Relaxed structures from a DFT study of a Si dangling bond (backed by two Si and one Ge, a model of the Pb1 centre) near the interface of SiO2 on Si0.75Ge0.25(001) strained to Si

They can include metastable forms and reference structures, such as a clean host or a free molecule. Learned potentials proposed many of the starting structures, and made any amorphous part.

A reaction's end (Ge20H7O69Si113, charge -1), relaxed in HSE06:
209
Lattice="10.8886 0 0 0 10.8886 0 0.5327 0.1803 30.2467" pbc="T T T"
O 2.827 8.202 0.169
O 8.329 2.721 0.272
Si 1.671 7.105 0.609
Si 3.946 9.324 0.643
Si 1.292 1.289 0.723
Si 4.426 4.128 0.65
Si 7.257 1.573 0.778
Si 7.472 7.389 0.781
Si 9.163 9.116 0.76
Si 9.445 3.788 0.856
Si 2.833 5.427 1.855
Si 2.828 0.04 1.98
Si 8.329 5.533 1.986
Si 0.109 8.207 1.977
Si 5.593 8.212 1.951
Si 5.69 2.774 2.067
Si 8.302 10.858 2.103
Si 0.057 2.617 2.185
Si 4.216 1.41 3.329
Si 1.515 4.08 3.318
Si 4.216 6.788 3.266
Si 7.006 4.158 3.407
Si 9.71 6.816 3.384
Si 1.478 9.558 3.353
Si 6.862 9.56 3.411
Si 9.621 1.288 3.524
Si 2.882 2.77 4.712
Ge 5.54 5.457 4.749
Si 2.881 8.18 4.657
Si 8.305 8.198 4.711
Ge 5.514 0.031 4.789
Si 8.32 2.765 4.781
Ge 0.153 5.418 4.761
Ge 0.131 10.83 4.845
Ge 1.545 6.844 6.13
Ge 6.952 6.851 6.147
Si 4.16 9.509 6.14
Ge 1.524 1.409 6.153
Ge 6.936 1.42 6.174
Si 4.193 4.088 6.157
Si 9.671 4.067 6.177
Si 9.613 9.487 6.191
Si 5.551 2.767 7.544
Si 8.313 5.435 7.513
Si 2.875 5.457 7.54
Si 5.547 8.205 7.527
Si 11.008 8.163 7.525
Si 2.849 10.882 7.526
Si 8.297 10.896 7.544
Si 11.017 2.738 7.561
Si 4.187 1.391 8.861
Si 9.636 1.382 8.914
Si 1.516 4.086 8.892
Si 6.956 4.091 8.886
Si 4.207 6.842 8.906
Si 9.657 6.798 8.869
Si 1.479 9.525 8.877
Si 6.92 9.546 8.889
Si 8.301 8.168 10.202
Si 2.886 2.751 10.256
Si 8.294 2.757 10.286
Ge 5.581 5.447 10.276
Ge 11.006 5.423 10.271
Si 2.848 8.214 10.266
Ge 5.526 10.922 10.261
Ge 10.995 10.868 10.286
Si 9.595 9.474 11.63
Ge 1.529 1.39 11.661
Ge 6.883 1.427 11.703
Si 4.225 4.077 11.675
Si 9.649 4.077 11.691
Ge 1.513 6.818 11.678
Ge 6.982 6.842 11.683
Si 4.159 9.582 11.672
Si 11.027 2.727 13.026
Si 2.914 5.435 13.04
Si 10.931 8.131 13.018
Si 5.552 8.245 12.974
Si 8.225 10.823 12.963
Si 8.335 5.446 13.087
Si 2.854 10.928 13.118
Si 5.527 2.798 13.161
Si 9.585 1.304 14.219
Si 4.269 6.889 14.341
Si 1.415 9.48 14.317
Si 1.531 4.082 14.366
Si 6.872 9.535 14.403
Si 6.998 4.121 14.489
Si 9.658 6.798 14.497
Si 4.156 1.442 14.558
Si 10.876 10.803 15.584
Si 8.457 2.709 15.692
Si 2.801 8.165 15.654
Ge 11.034 5.335 15.811
Ge 5.774 5.732 15.807
Si 8.254 8.216 15.78
Si 2.952 3 15.924
Ge 5.577 10.936 15.872
O 0.958 0.98 16.34
Si 4.179 4.617 17.038
Si 1.773 6.577 17.038
Si 7.307 1.217 17.081
Si 3.961 9.609 17.055
Si 9.384 9.776 17.058
Si 9.864 3.792 17.216
Si 0.647 2.166 17.43
O 2.192 2.737 17.394
Ge 6.934 7.163 17.485
O 3.032 5.667 17.58
O 8.34 10.93 17.601
H 3.022 10.536 17.745
O 4.985 4.014 18.321
O 1.078 7.282 18.337
O 6.759 2.041 18.385
O 9.948 8.993 18.389
Si 5.324 8.557 18.593
O 11.193 1.329 18.797
Si 6.274 3.415 19.077
Si 10.624 7.705 19.111
O 7.492 4.476 19.21
H 0.701 4.555 19.211
H 1.441 4.62 19.163
O 9.594 6.451 19.191
Si 8.029 6.007 19.358
O 5.9 9.843 19.463
O 4.73 7.531 19.742
Si 10.876 1.266 20.359
O 5.767 3.082 20.563
O 11.068 8.162 20.6
O 9.282 1.161 20.713
O 0.666 10.794 20.943
O 4.617 0.766 21.049
O 7.774 6.341 20.954
Si 5.607 10.387 20.96
O 0.583 2.582 21.057
O 3.199 2.937 21.272
Si 4.551 7.649 21.346
Si 4.671 2.33 21.457
Si 10.923 9.443 21.563
O 7.009 10.852 21.593
O 3.039 7.211 21.712
Si 8.57 0.218 21.824
O 1.55 4.926 21.779
O 4.892 9.177 21.778
O 9.339 9.684 21.828
Si 1.745 3.304 21.888
O 5.539 6.679 22.17
Si 7.036 6.12 22.375
Si 2.338 6.063 22.602
O 6.988 4.563 22.847
O 5.199 2.545 22.978
O 0.771 9.164 22.968
O 8.741 0.905 23.272
O 1.575 2.762 23.398
O 3.503 5.261 23.385
O 7.723 6.959 23.588
O 1.387 6.734 23.715
Si 6.21 3.504 23.799
H 2.039 3.204 24.112
Si 0.669 8.103 24.17
O 10.031 7.762 24.492
O 7.223 2.559 24.626
Si 8.102 1.207 24.708
O 5.366 4.343 24.901
Si 3.957 5.116 24.91
Si 8.591 7.234 24.921
O 7.19 10.824 25.176
O 1.351 8.711 25.486
O 2.779 4.219 25.583
O 4.095 6.566 25.587
O 9.334 1.468 25.725
O 8.741 5.841 25.751
O 7.954 8.382 25.885
O 5.444 8.845 25.983
H 2.861 10.636 26.123
Si 6.89 9.572 26.163
O 0.77 2.709 26.412
Si 4.549 7.673 26.672
Si 2.149 9.472 26.66
Si 10.159 2.253 26.86
Si 2.046 3.584 26.87
O 9.36 3.628 27.206
Si 8.978 5.208 27.219
O 3.232 8.403 27.267
O 3.124 2.638 27.606
O 5.299 4.173 27.671
O 6.931 10.198 27.666
O 1.631 4.796 27.84
O 5.396 6.856 27.798
O 1.097 9.981 27.783
O 10.189 6.039 27.932
O 5.378 1.468 27.994
O 10.336 1.194 28.081
O 7.607 5.386 28.05
Si 4.579 2.842 28.271
Si 6.03 5.466 28.345
Si 6.162 0.251 28.735
Si 0.58 5.548 28.803
Si 11.025 10.792 28.796
O 9.933 9.769 29.428
O 1.384 6.746 29.528
H 7.73 7.328 29.594
O 5.113 10.216 29.554
O 7.226 0.955 29.716
O 4.431 3.146 29.853
O 10.909 4.483 29.868
O 5.791 5.375 29.95
H 2.385 2.423 30.012
O 0.965 0.392 30.087
